Relaxed structures: P4mm PbTiO3(100) on Cmcm AgCuS(010)

2 cells of PbTiO3(100) on 1 of AgCuS(010), with [010] along [100]; the film is strained by +1.0% and −1.9% in the plane and +0.6% along its normal. The learned potential PET-MAD placed the film on the substrate, for up to three pairs of terminations. DFT then relaxed up to 6 Å on each side of the interface, with the rest of the substrate held and the rest of the film rigid, and the same atoms of each slab alone.

The interface (14 Ag, 14 Cu, 30 O, 10 Pb, 14 S and 10 Ti atoms), relaxed in r2SCAN+rVV10:
92
Lattice="3.9339 0 0 0 8.1124 0 0 0 56" pbc="T T F"
S 0.013 6.081 6.602
Cu 1.98 6.078 7.659
Ag 0.013 4.114 8.022
Ag 0.008 8.044 8.026
Cu 1.973 2.011 8.553
S 0.005 2.028 9.308
S 1.974 6.084 10.003
Cu 0.008 6.078 11.083
Ag 1.974 4.082 11.405
Ag 1.966 8.078 11.42
Cu 3.933 2.024 11.631
S 1.967 2.028 12.724
S 0 6.084 13.361
Cu 1.967 6.084 14.446
Ag 0 0 14.722
Ag 0 4.056 14.722
Cu 1.967 2.028 14.998
S 0 2.028 16.083
S 1.967 6.084 16.72
Cu 0 6.084 17.805
Ag 1.967 0 18.081
Ag 1.967 4.056 18.081
Cu 0 2.028 18.357
S 1.967 2.028 19.442
S 0 6.084 20.079
Cu 1.967 6.084 21.164
Ag 0 0 21.44
Ag 0 4.056 21.44
Cu 1.967 2.028 21.716
S 0 2.028 22.802
S 1.967 6.084 23.438
Cu 0 6.1 24.522
Ag 1.965 0.039 24.723
Ag 1.965 4.039 24.757
Cu 3.93 2.034 25.082
S 1.964 2.027 26.132
S 3.933 6.127 26.85
Cu 1.966 6.104 27.669
Ag 0.001 4.121 28.204
Ag 0 8.066 28.311
Cu 1.98 2.045 28.424
S 0.014 2.068 29.413
O 1.891 6.041 31.689
O 3.863 8.107 31.769
O 3.857 4.004 31.931
Ti 3.84 6.351 31.947
O 1.916 2.039 31.98
Ti 3.765 2.188 31.984
Pb 1.85 4.323 33.493
O 3.862 6.14 33.747
Pb 1.851 0.316 33.836
O 3.877 1.924 33.843
O 3.858 4.051 35.738
O 1.892 1.973 35.767
Ti 3.846 2.286 35.783
O 1.895 6.058 35.77
Ti 3.823 6.291 35.779
O 3.859 8.075 35.766
Pb 1.885 0.404 37.707
O 3.855 1.953 37.706
Pb 1.885 4.46 37.707
O 3.855 6.01 37.706
O 1.888 1.958 39.663
Ti 3.854 2.265 39.664
O 3.855 4.022 39.666
O 1.888 6.015 39.663
Ti 3.854 6.321 39.664
O 3.855 8.079 39.666
Pb 1.885 0.404 41.625
O 3.855 1.953 41.624
Pb 1.885 4.46 41.625
O 3.855 6.01 41.624
O 1.888 1.958 43.581
Ti 3.854 2.265 43.582
O 3.855 4.022 43.584
O 1.888 6.015 43.581
Ti 3.854 6.321 43.582
O 3.855 8.079 43.584
Pb 1.894 0.397 45.497
O 3.851 1.95 45.519
Pb 1.894 4.453 45.497
O 3.851 6.006 45.519
O 1.885 1.942 47.503
Ti 3.861 2.268 47.526
O 3.846 4.047 47.505
O 1.885 5.999 47.503
Ti 3.861 6.324 47.526
O 3.846 8.103 47.505
Pb 1.903 0.557 49.364
O 3.852 1.929 49.379
Pb 1.903 4.613 49.364
O 3.852 5.986 49.379

The strained slab of P4mm PbTiO3(100) alone (30 O, 10 Pb and 10 Ti atoms), relaxed in r2SCAN+rVV10:
50
Lattice="3.9339 0 0 0 8.1124 0 0 0 30.72" pbc="T T F"
O 3.881 0.003 6.58
O 1.914 6.044 6.564
O 1.923 1.997 6.686
O 3.878 3.95 6.705
Ti 3.844 6.358 6.744
Ti 3.785 2.125 6.803
Pb 1.862 4.29 8.217
O 3.878 6.135 8.548
O 3.866 1.93 8.623
Pb 1.851 0.259 8.66
O 3.862 8.065 10.543
O 1.892 1.96 10.562
Ti 3.849 2.282 10.589
O 3.862 4.042 10.553
O 1.903 6.06 10.572
Ti 3.819 6.271 10.568
Pb 1.888 0.395 12.503
O 3.858 1.944 12.502
Pb 1.888 4.451 12.503
O 3.858 6 12.502
O 1.891 1.949 14.459
Ti 3.857 2.255 14.46
O 3.858 4.013 14.462
O 1.891 6.005 14.459
Ti 3.857 6.312 14.46
O 3.858 8.069 14.462
Pb 1.888 0.395 16.421
O 3.858 1.944 16.42
Pb 1.888 4.451 16.421
O 3.858 6 16.42
O 1.891 1.949 18.377
Ti 3.857 2.255 18.378
O 3.858 4.013 18.38
O 1.891 6.005 18.377
Ti 3.857 6.312 18.378
O 3.858 8.069 18.38
Pb 1.897 0.387 20.293
O 3.854 1.94 20.315
Pb 1.897 4.443 20.293
O 3.854 5.997 20.315
O 1.888 1.933 22.3
Ti 3.864 2.258 22.322
O 3.849 4.037 22.301
O 1.888 5.989 22.3
Ti 3.864 6.314 22.322
O 3.849 8.094 22.301
Pb 1.906 0.547 24.16
O 3.855 1.92 24.175
Pb 1.906 4.604 24.16
O 3.855 5.976 24.175

The interface (14 Ag, 14 Cu, 30 O, 10 Pb, 14 S and 10 Ti atoms), relaxed in r2SCAN+rVV10:
92
Lattice="3.9339 0 0 0 8.1124 0 0 0 57.6" pbc="T T F"
S 0.013 6.081 7.26
Cu 1.98 6.078 8.317
Ag 0.013 4.114 8.681
Ag 0.008 8.044 8.685
Cu 1.973 2.011 9.211
S 0.005 2.028 9.966
S 1.974 6.084 10.662
Cu 0.008 6.078 11.741
Ag 1.974 4.082 12.064
Ag 1.966 8.078 12.078
Cu 3.933 2.024 12.289
S 1.967 2.028 13.382
S 0 6.084 14.019
Cu 1.967 6.084 15.104
Ag 0 0 15.38
Ag 0 4.056 15.38
Cu 1.967 2.028 15.656
S 0 2.028 16.742
S 1.967 6.084 17.378
Cu 0 6.084 18.463
Ag 1.967 0 18.739
Ag 1.967 4.056 18.739
Cu 0 2.028 19.015
S 1.967 2.028 20.101
S 0 6.084 20.737
Cu 1.967 6.084 21.822
Ag 0 0 22.099
Ag 0 4.056 22.099
Cu 1.967 2.028 22.375
S 0 2.028 23.46
S 1.967 6.084 24.096
Cu 0 6.059 25.176
Ag 1.969 3.995 25.349
Ag 1.969 0.014 25.424
Cu 0.003 2.016 25.747
S 1.97 2.026 26.802
S 0.002 6.025 27.488
Cu 1.969 6.067 28.287
Ag 0.005 3.987 28.811
Ag 0.005 8.099 28.766
Cu 1.973 1.982 29.146
S 0.006 1.971 30.138
Pb 0.024 0.197 32.812
O 1.991 1.566 32.814
Pb 0.029 4.256 32.827
O 1.994 5.657 32.777
Ti 1.993 5.972 34.647
O 0.025 1.6 34.683
Ti 1.992 1.913 34.655
O 1.992 3.706 34.651
O 0.026 5.659 34.679
O 1.993 7.753 34.683
Pb 0.025 0.043 36.68
O 1.992 1.607 36.659
Pb 0.026 4.101 36.684
O 1.993 5.657 36.655
O 0.026 1.606 38.595
Ti 1.992 1.912 38.596
O 1.993 3.669 38.597
O 0.026 5.662 38.595
Ti 1.992 5.968 38.596
O 1.993 7.726 38.597
Pb 0.023 0.052 40.556
O 1.993 1.601 40.555
Pb 0.023 4.108 40.556
O 1.993 5.657 40.555
O 0.026 1.606 42.513
Ti 1.992 1.912 42.514
O 1.993 3.669 42.515
O 0.026 5.662 42.513
Ti 1.992 5.968 42.514
O 1.993 7.726 42.515
Pb 0.023 0.052 44.474
O 1.993 1.601 44.473
Pb 0.023 4.108 44.474
O 1.993 5.657 44.473
O 0.029 1.626 46.407
Ti 1.98 1.91 46.39
O 1.994 3.679 46.421
O 0.029 5.682 46.407
Ti 1.98 5.966 46.39
O 1.994 7.735 46.421
O 1.996 1.652 48.378
O 1.996 5.708 48.378
Pb 0.014 4.009 48.523
Pb 0.014 8.065 48.523
Ti 1.983 1.893 50.19
Ti 1.983 5.949 50.19
O 0.032 1.656 50.344
O 1.997 3.67 50.304
O 0.032 5.712 50.344
O 1.997 7.727 50.304

The strained slab of P4mm PbTiO3(100) alone (30 O, 10 Pb and 10 Ti atoms), relaxed in r2SCAN+rVV10:
50
Lattice="3.9339 0 0 0 8.1124 0 0 0 30.72" pbc="T T F"
Pb 0.03 0.19 6.605
O 1.997 1.575 6.585
Pb 0.03 4.246 6.605
O 1.997 5.631 6.585
Ti 1.996 1.9 8.437
Ti 1.996 5.956 8.437
O 0.03 1.583 8.467
O 1.997 3.688 8.453
O 0.03 5.639 8.467
O 1.997 7.744 8.453
O 1.997 1.59 10.447
O 1.997 5.647 10.447
Pb 0.03 0.031 10.471
Pb 0.03 4.087 10.471
O 0.03 1.593 12.384
Ti 1.997 1.899 12.385
O 1.997 3.657 12.386
O 0.03 5.649 12.384
Ti 1.997 5.955 12.385
O 1.997 7.713 12.386
Pb 0.028 0.039 14.345
O 1.997 1.588 14.344
Pb 0.028 4.095 14.345
O 1.997 5.644 14.344
O 0.03 1.593 16.302
Ti 1.997 1.899 16.302
O 1.997 3.657 16.304
O 0.03 5.649 16.302
Ti 1.997 5.955 16.302
O 1.997 7.713 16.304
Pb 0.028 0.039 18.263
O 1.997 1.588 18.262
Pb 0.028 4.095 18.263
O 1.997 5.644 18.262
O 0.033 1.613 20.196
Ti 1.985 1.898 20.179
O 1.998 3.667 20.209
O 0.033 5.669 20.196
Ti 1.985 5.954 20.179
O 1.998 7.723 20.209
O 2 1.639 22.167
O 2 5.696 22.167
Pb 0.019 3.997 22.312
Pb 0.019 8.053 22.312
Ti 1.988 1.88 23.979
Ti 1.988 5.936 23.979
O 0.036 1.643 24.133
O 2.001 3.658 24.093
O 0.036 5.699 24.133
O 2.001 7.714 24.093
